Relaxed structures from a DFT study of these cases:
- F in place of one N atom in the top plane of the TiN(100) surface
- F in place of one N atom 2.1 Å below the TiN(100) surface
- F in place of one N atom 4.3 Å below the TiN(100) surface

They can include metastable forms, forms that only their symmetry keeps from distorting, and reference structures, such as a clean host or a free molecule. Many lattices were held, and may come from another functional. Learned potentials proposed many of the starting structures, and made any amorphous part.

A slab (1 F, 47 N and 48 Ti atoms), relaxed in rev-vdW-DF2 with the first 32 atoms held:
96
Lattice="8.4645 0 0 0 8.4645 0 0 0 24.1" pbc="T T F"
N 0 0 5.5
Ti 2.116 0 5.5
N 4.232 0 5.5
Ti 6.348 0 5.5
Ti 0 2.116 5.5
N 2.116 2.116 5.5
Ti 4.232 2.116 5.5
N 6.348 2.116 5.5
N 0 4.232 5.5
Ti 2.116 4.232 5.5
N 4.232 4.232 5.5
Ti 6.348 4.232 5.5
Ti 0 6.348 5.5
N 2.116 6.348 5.5
Ti 4.232 6.348 5.5
N 6.348 6.348 5.5
Ti 0 0 7.616
N 2.116 0 7.616
Ti 4.232 0 7.616
N 6.348 0 7.616
N 0 2.116 7.616
Ti 2.116 2.116 7.616
N 4.232 2.116 7.616
Ti 6.348 2.116 7.616
Ti 0 4.232 7.616
N 2.116 4.232 7.616
Ti 4.232 4.232 7.616
N 6.348 4.232 7.616
N 0 6.348 7.616
Ti 2.116 6.348 7.616
N 4.232 6.348 7.616
Ti 6.348 6.348 7.616
N 0 0.001 9.735
Ti 2.117 0.001 9.717
N 4.232 0.001 9.737
Ti 6.347 0.001 9.717
Ti 0 2.116 9.718
N 2.117 2.116 9.737
Ti 4.232 2.116 9.719
N 6.347 2.116 9.737
N 0 4.231 9.735
Ti 2.117 4.231 9.717
N 4.232 4.231 9.737
Ti 6.347 4.231 9.717
Ti 0 6.348 9.742
N 2.118 6.348 9.735
Ti 4.232 6.348 9.718
N 6.347 6.348 9.735
N 2.117 0.001 11.817
N 6.347 0.001 11.817
N 0 2.116 11.813
N 4.232 2.116 11.805
N 2.117 4.231 11.817
N 6.347 4.231 11.817
N 0 6.348 11.814
N 4.232 6.349 11.813
Ti 0 0.005 11.864
Ti 4.232 0.014 11.863
Ti 2.13 2.116 11.863
Ti 6.334 2.116 11.863
Ti 0 4.227 11.864
Ti 4.232 4.218 11.863
Ti 2.121 6.348 11.864
Ti 6.343 6.348 11.864
Ti 0 6.349 13.809
Ti 0 2.116 13.895
Ti 4.232 2.116 13.893
Ti 2.089 4.26 13.927
Ti 6.376 4.26 13.927
Ti 4.232 6.348 13.895
Ti 2.089 8.438 13.927
Ti 6.376 8.438 13.927
N 0 0.001 13.982
N 4.232 0.007 13.963
N 2.123 2.116 13.963
N 6.341 2.116 13.963
N 0 4.231 13.981
N 4.232 4.225 13.963
N 2.117 6.349 13.982
N 6.347 6.349 13.981
Ti 4.232 0.041 15.934
Ti 2.157 2.116 15.934
Ti 6.307 2.116 15.934
Ti 4.232 4.191 15.934
Ti 0 0.135 15.968
Ti 0 4.098 15.968
Ti 2.251 6.349 15.968
Ti 6.214 6.349 15.968
N 0 2.116 16.1
N 4.232 2.116 16.124
N 2.095 4.253 16.141
N 6.369 4.253 16.141
N 4.232 6.349 16.1
N 2.095 8.444 16.141
N 6.369 8.444 16.141
F 0.001 6.35 16.839

A slab (1 F, 47 N and 48 Ti atoms), relaxed in rev-vdW-DF2 with the first 32 atoms held:
96
Lattice="8.4645 0 0 0 8.4645 0 0 0 24.1" pbc="T T F"
N 0 0 5.5
Ti 2.116 0 5.5
N 4.232 0 5.5
Ti 6.348 0 5.5
Ti 0 2.116 5.5
N 2.116 2.116 5.5
Ti 4.232 2.116 5.5
N 6.348 2.116 5.5
N 0 4.232 5.5
Ti 2.116 4.232 5.5
N 4.232 4.232 5.5
Ti 6.348 4.232 5.5
Ti 0 6.348 5.5
N 2.116 6.348 5.5
Ti 4.232 6.348 5.5
N 6.348 6.348 5.5
Ti 0 0 7.616
N 2.116 0 7.616
Ti 4.232 0 7.616
N 6.348 0 7.616
N 0 2.116 7.616
Ti 2.116 2.116 7.616
N 4.232 2.116 7.616
Ti 6.348 2.116 7.616
Ti 0 4.232 7.616
N 2.116 4.232 7.616
Ti 4.232 4.232 7.616
N 6.348 4.232 7.616
N 0 6.348 7.616
Ti 2.116 6.348 7.616
N 4.232 6.348 7.616
Ti 6.348 6.348 7.616
N 0 0 9.734
Ti 2.117 0.001 9.719
N 4.233 0 9.735
Ti 6.348 -0.001 9.718
N 2.116 2.117 9.735
Ti 4.233 2.117 9.72
N 6.348 2.116 9.737
Ti 8.464 2.116 9.721
N 0 4.231 9.734
Ti 2.115 4.232 9.718
N 4.232 4.232 9.738
Ti 6.348 4.232 9.718
N 2.116 6.348 9.734
Ti 4.232 6.348 9.721
N 6.347 6.348 9.734
Ti 8.463 6.347 9.734
N 2.117 0.001 11.813
N 0.001 2.112 11.812
N 4.233 2.117 11.805
N 2.114 4.232 11.818
N 6.347 4.231 11.818
N 4.228 6.349 11.812
N 8.463 6.347 11.818
N 6.348 8.462 11.818
Ti 4.236 0.013 11.857
Ti 2.129 2.119 11.857
Ti 6.337 2.116 11.867
Ti 4.232 4.221 11.867
Ti 8.462 4.23 11.863
Ti 2.113 6.348 11.862
Ti 6.346 6.346 11.863
Ti -0.001 8.462 11.862
Ti 0.003 2.097 13.893
Ti 4.24 2.123 13.891
Ti 6.366 4.25 13.927
Ti 2.092 4.27 13.928
Ti 0.001 6.349 13.858
Ti 4.213 6.351 13.893
Ti 2.093 8.441 13.915
Ti 6.386 8.441 13.928
N 4.237 0.011 13.955
N 2.128 2.121 13.955
N 6.347 2.109 13.969
N 4.226 4.231 13.969
N 8.461 4.217 13.973
N 6.333 6.345 13.972
N 2.11 6.354 13.988
N 0.006 8.458 13.988
Ti 4.243 0.05 15.923
Ti 2.166 2.127 15.923
Ti 6.324 2.097 15.942
Ti 8.462 4.069 15.944
Ti 4.214 4.208 15.942
Ti 6.186 6.346 15.944
Ti 0.039 0.054 16.01
Ti 2.17 6.387 16.01
N 2.161 0.044 16.054
N 0.007 2.082 16.095
N 4.243 2.126 16.119
N 2.067 4.262 16.142
N 6.383 4.266 16.145
N 4.198 6.356 16.095
N 6.378 8.415 16.142
F 0.55 6.898 17.316

A slab (1 F, 47 N and 48 Ti atoms), relaxed in rev-vdW-DF2 with the first 32 atoms held:
96
Lattice="8.4645 0 0 0 8.4645 0 0 0 24.1" pbc="T T F"
N 0 0 5.5
Ti 2.116 0 5.5
N 4.232 0 5.5
Ti 6.348 0 5.5
Ti 0 2.116 5.5
N 2.116 2.116 5.5
Ti 4.232 2.116 5.5
N 6.348 2.116 5.5
N 0 4.232 5.5
Ti 2.116 4.232 5.5
N 4.232 4.232 5.5
Ti 6.348 4.232 5.5
Ti 0 6.348 5.5
N 2.116 6.348 5.5
Ti 4.232 6.348 5.5
N 6.348 6.348 5.5
Ti 0 0 7.616
N 2.116 0 7.616
Ti 4.232 0 7.616
N 6.348 0 7.616
N 0 2.116 7.616
Ti 2.116 2.116 7.616
N 4.232 2.116 7.616
Ti 6.348 2.116 7.616
Ti 0 4.232 7.616
N 2.116 4.232 7.616
Ti 4.232 4.232 7.616
N 6.348 4.232 7.616
N 0 6.348 7.616
Ti 2.116 6.348 7.616
N 4.232 6.348 7.616
Ti 6.348 6.348 7.616
N -0.001 0.001 9.742
Ti 2.116 0.012 9.725
N 4.233 0.001 9.742
Ti 6.348 0.01 9.724
N 2.116 2.116 9.737
Ti 4.242 2.116 9.724
N 6.348 2.116 9.743
Ti 8.455 2.116 9.724
N -0.001 4.232 9.742
Ti 2.116 4.221 9.725
N 4.233 4.232 9.742
Ti 6.348 4.222 9.724
N 2.116 6.348 9.674
Ti 4.244 6.348 9.725
N 6.348 6.348 9.737
Ti 8.453 6.348 9.725
Ti 2.116 6.348 11.634
N 6.348 0.003 11.828
Ti 2.116 2.116 11.842
N 4.235 2.116 11.828
N 8.462 2.116 11.828
N 6.348 4.23 11.828
Ti 6.348 6.348 11.842
Ti 6.348 2.116 11.877
N 2.116 4.25 11.854
Ti 0.02 4.252 11.877
Ti 4.212 4.252 11.877
N 0.018 6.348 11.854
N 4.215 6.348 11.854
Ti 0.02 8.444 11.877
N 2.116 8.447 11.854
Ti 4.212 8.445 11.877
F 2.116 6.348 13.835
Ti 6.348 0.001 13.942
Ti 4.233 2.116 13.942
Ti 8.464 2.116 13.942
Ti 6.348 4.231 13.942
Ti 2.116 0.162 13.963
N 2.116 2.116 13.968
N 6.349 2.116 13.988
Ti 2.116 4.07 13.962
N 0.016 4.248 13.985
N 4.216 4.248 13.985
Ti 4.395 6.348 13.963
N 6.348 6.348 13.968
Ti 8.302 6.348 13.962
N 0.016 8.448 13.985
N 4.216 8.448 13.985
Ti 2.116 2.116 15.992
Ti 6.349 2.116 15.973
Ti 0.019 4.251 15.97
Ti 4.214 4.251 15.97
Ti 6.349 6.348 15.992
Ti 0.019 8.446 15.97
Ti 4.214 8.446 15.97
N 6.349 0.003 16.137
N 4.236 2.116 16.137
N 8.461 2.116 16.137
N 6.349 4.229 16.137
N 2.116 4.266 16.148
N 0.034 6.348 16.148
N 4.199 6.348 16.148
N 2.116 8.431 16.148
Ti 2.117 6.348 16.369

A slab (1 F, 47 N and 48 Ti atoms), relaxed in rev-vdW-DF2 with the first 32 atoms held:
96
Lattice="8.4645 0 0 0 8.4645 0 0 0 24.1" pbc="T T F"
N 0 0 5.5
Ti 2.116 0 5.5
N 4.232 0 5.5
Ti 6.348 0 5.5
Ti 0 2.116 5.5
N 2.116 2.116 5.5
Ti 4.232 2.116 5.5
N 6.348 2.116 5.5
N 0 4.232 5.5
Ti 2.116 4.232 5.5
N 4.232 4.232 5.5
Ti 6.348 4.232 5.5
Ti 0 6.348 5.5
N 2.116 6.348 5.5
Ti 4.232 6.348 5.5
N 6.348 6.348 5.5
Ti 0 0 7.616
N 2.116 0 7.616
Ti 4.232 0 7.616
N 6.348 0 7.616
N 0 2.116 7.616
Ti 2.116 2.116 7.616
N 4.232 2.116 7.616
Ti 6.348 2.116 7.616
Ti 0 4.232 7.616
N 2.116 4.232 7.616
Ti 4.232 4.232 7.616
N 6.348 4.232 7.616
N 0 6.348 7.616
Ti 2.116 6.348 7.616
N 4.232 6.348 7.616
Ti 6.348 6.348 7.616
Ti 4.232 2.116 9.558
Ti 2.124 0.008 9.739
Ti 6.34 0.008 9.739
Ti 0 2.116 9.694
N 0 4.234 9.745
Ti 2.124 4.224 9.739
Ti 6.34 4.224 9.74
Ti 0 6.349 9.718
N 2.115 6.348 9.745
Ti 4.232 6.348 9.694
N 6.35 6.348 9.745
N 0 8.463 9.745
N 4.232 0.016 9.763
N 2.132 2.116 9.763
N 6.333 2.116 9.763
N 4.232 4.216 9.763
N 2.133 0.016 11.836
N 6.332 0.016 11.836
N 0 2.116 11.835
F 4.232 2.116 11.833
N 2.132 4.216 11.835
N 6.332 4.216 11.836
N 0 6.349 11.825
N 4.232 6.349 11.835
Ti 1.937 2.116 11.878
Ti 6.527 2.116 11.878
Ti 0 4.258 11.879
Ti 4.232 4.411 11.878
Ti 2.091 6.349 11.879
Ti 6.374 6.348 11.879
Ti 4.232 8.286 11.878
Ti 0 8.439 11.879
Ti 2.146 0.03 13.932
Ti 6.318 0.03 13.932
Ti 2.146 4.203 13.932
Ti 6.318 4.203 13.932
Ti 0 6.349 13.942
N 4.232 0.006 13.98
Ti 0 2.116 13.978
N 2.122 2.116 13.98
N 6.343 2.116 13.98
N 0 4.237 13.994
N 4.232 4.227 13.98
N 2.112 6.349 13.994
Ti 4.232 6.349 13.978
N 6.353 6.349 13.994
N 0 8.461 13.994
Ti 4.232 2.116 14.144
Ti 2.101 2.116 15.99
Ti 6.363 2.117 15.99
Ti 4.232 4.247 15.99
Ti 0 4.253 15.966
Ti 2.096 6.349 15.966
Ti 6.369 6.349 15.966
Ti 0 8.444 15.966
Ti 4.232 8.45 15.99
N 0 2.116 16.142
N 2.112 4.237 16.145
N 6.353 4.237 16.145
N 0 6.349 16.139
N 4.232 6.348 16.142
N 2.112 8.46 16.145
N 6.353 8.46 16.145
N 4.232 2.116 16.196
